Relaxed structures: P-3m1 Tm2O2S(0001) on P-3m1 Ge2Sb2Te5(0001)

4 cells of Tm2O2S(0001) on 3 of Ge2Sb2Te5(0001), with [2-1-10] along [1-100]; the film is strained by −0.8% and −0.8% in the plane and +0.7% along its normal. The learned potential PET-MAD placed the film on the substrate, for up to three pairs of terminations. DFT then relaxed up to 6 Å on each side of the interface, with the rest of the substrate held and the rest of the film rigid, and the same atoms of each slab alone.

The interface (12 Ge, 24 O, 12 S, 12 Sb, 30 Te and 24 Tm atoms), relaxed in r2SCAN+rVV10:
114
Lattice="0 7.3495 0 -6.3649 -3.6748 0 0 0 67.2" pbc="T T F"
Te -4.24 -2.448 7.189
Te -6.362 1.227 7.189
Te -2.118 1.227 7.189
Sb -6.359 -3.671 8.895
Sb -4.238 0.004 8.895
Sb -2.116 3.679 8.895
Te -6.363 -1.223 10.911
Te -2.12 -1.223 10.911
Te -4.241 2.452 10.911
Ge -4.243 -2.45 12.571
Ge -2.122 1.225 12.571
Ge 0 4.9 12.571
Te -4.243 0 14.29
Te 0 0 14.29
Te -2.122 3.675 14.29
Ge -2.122 -1.225 16.008
Ge -4.243 2.45 16.008
Ge 0 2.45 16.008
Te -4.243 -2.45 17.668
Te -2.122 1.225 17.668
Te 0 4.9 17.668
Sb -4.243 0 19.697
Sb 0 0 19.697
Sb -2.122 3.675 19.697
Te -2.122 -1.225 21.4
Te -4.243 2.45 21.4
Te 0 2.45 21.4
Te -4.243 -2.45 24.51
Te -2.122 1.225 24.51
Te 0 4.9 24.51
Sb -4.243 0 26.213
Sb 0 0 26.213
Sb -2.122 3.675 26.213
Te -2.122 -1.225 28.242
Te -4.243 2.45 28.242
Te 0 2.45 28.242
Ge -4.243 -2.45 29.901
Ge -2.122 1.225 29.901
Ge 0 4.9 29.901
Te -4.243 0 31.62
Te 0 0 31.62
Te -2.122 3.675 31.62
Ge -2.122 -1.225 33.339
Ge -4.243 2.45 33.339
Ge 0 2.45 33.339
Te -2.103 1.25 35.008
Te -4.234 4.873 35.01
Te -0.03 4.905 35.01
Sb -0.002 0 37.046
Sb -2.12 3.678 36.988
Sb -4.247 0.001 37.053
Te -6.312 -1.214 38.736
Te -2.159 -1.183 38.738
Te -4.263 2.402 38.737
O -4.18 0.027 41.736
O -4.172 3.73 41.75
O -0.979 5.523 41.749
O -1.023 1.858 41.752
Tm -5.247 -1.801 42.325
Tm -2.062 0.017 42.324
Tm -5.229 1.868 42.32
Tm -2.058 3.704 42.355
S -6.296 0.03 44.176
S -3.121 1.862 44.176
S -6.301 3.703 44.172
S -3.122 5.544 44.177
Tm -4.179 0.029 46.023
Tm -0.996 1.865 46.02
Tm -4.18 3.703 46.021
Tm -0.996 5.542 46.021
O -5.24 -1.809 46.595
O -2.057 0.029 46.595
O -5.24 1.866 46.595
O -2.057 3.704 46.593
O -4.179 0.029 48.267
O -0.997 1.866 48.267
O -4.179 3.703 48.267
O -0.997 5.541 48.267
Tm -5.239 -1.808 48.844
Tm -2.057 0.029 48.844
Tm -5.239 1.866 48.844
Tm -2.057 3.704 48.844
S -6.3 0.028 50.69
S -3.117 1.865 50.69
S -6.3 3.702 50.69
S -3.117 5.54 50.69
Tm -4.178 0.029 52.536
Tm -0.996 1.866 52.536
Tm -4.178 3.704 52.536
Tm -0.996 5.541 52.536
O -5.239 -1.808 53.113
O -2.057 0.029 53.113
O -5.239 1.866 53.113
O -2.057 3.704 53.113
O -4.179 0.029 54.786
O -0.997 1.866 54.786
O -4.179 3.703 54.786
O -0.997 5.541 54.786
Tm -5.241 -1.809 55.417
Tm -2.059 0.029 55.417
Tm -5.241 1.866 55.417
Tm -2.059 3.703 55.417
S -6.301 0.029 57.313
S -3.118 1.866 57.313
S -6.301 3.703 57.313
S -3.118 5.541 57.313
Tm -4.179 0.03 59.219
Tm -0.997 1.867 59.219
Tm -4.179 3.705 59.219
Tm -0.997 5.542 59.219
O -5.24 -1.808 59.855
O -2.058 0.03 59.855
O -5.24 1.867 59.855
O -2.058 3.704 59.855

The strained slab of P-3m1 Tm2O2S(0001) alone (24 O, 12 S and 24 Tm atoms), relaxed in r2SCAN+rVV10:
60
Lattice="0 7.3495 0 -6.3649 -3.6748 0 0 0 32" pbc="T T F"
O -4.177 0.03 7.053
O -0.995 1.868 7.053
O -4.177 3.705 7.053
O -0.995 5.543 7.053
Tm -5.238 -1.807 7.653
Tm -2.055 0.031 7.653
Tm -5.238 1.868 7.653
Tm -2.055 3.705 7.653
S -6.299 0.03 9.5
S -3.116 1.868 9.5
S -6.299 3.705 9.5
S -3.116 5.543 9.5
Tm -4.177 0.031 11.351
Tm -0.994 1.868 11.351
Tm -4.177 3.705 11.351
Tm -0.994 5.543 11.351
O -5.237 -1.807 11.925
O -2.055 0.031 11.925
O -5.237 1.868 11.925
O -2.055 3.705 11.925
O -4.177 0.031 13.604
O -0.994 1.868 13.604
O -4.177 3.705 13.604
O -0.994 5.543 13.604
Tm -5.237 -1.806 14.18
Tm -2.054 0.031 14.18
Tm -5.237 1.868 14.18
Tm -2.054 3.706 14.18
S -6.297 0.03 16.026
S -3.115 1.867 16.026
S -6.297 3.704 16.026
S -3.115 5.542 16.026
Tm -4.176 0.031 17.872
Tm -0.993 1.868 17.872
Tm -4.176 3.706 17.872
Tm -0.993 5.543 17.872
O -5.237 -1.806 18.449
O -2.055 0.031 18.449
O -5.237 1.868 18.449
O -2.055 3.706 18.449
O -4.177 0.031 20.123
O -0.994 1.868 20.123
O -4.177 3.705 20.123
O -0.994 5.543 20.123
Tm -5.239 -1.807 20.754
Tm -2.056 0.031 20.754
Tm -5.239 1.868 20.754
Tm -2.056 3.705 20.754
S -6.298 0.031 22.65
S -3.116 1.868 22.65
S -6.298 3.705 22.65
S -3.116 5.543 22.65
Tm -4.177 0.032 24.556
Tm -0.995 1.869 24.556
Tm -4.177 3.707 24.556
Tm -0.995 5.544 24.556
O -5.238 -1.806 25.192
O -2.055 0.032 25.192
O -5.238 1.869 25.192
O -2.055 3.706 25.192
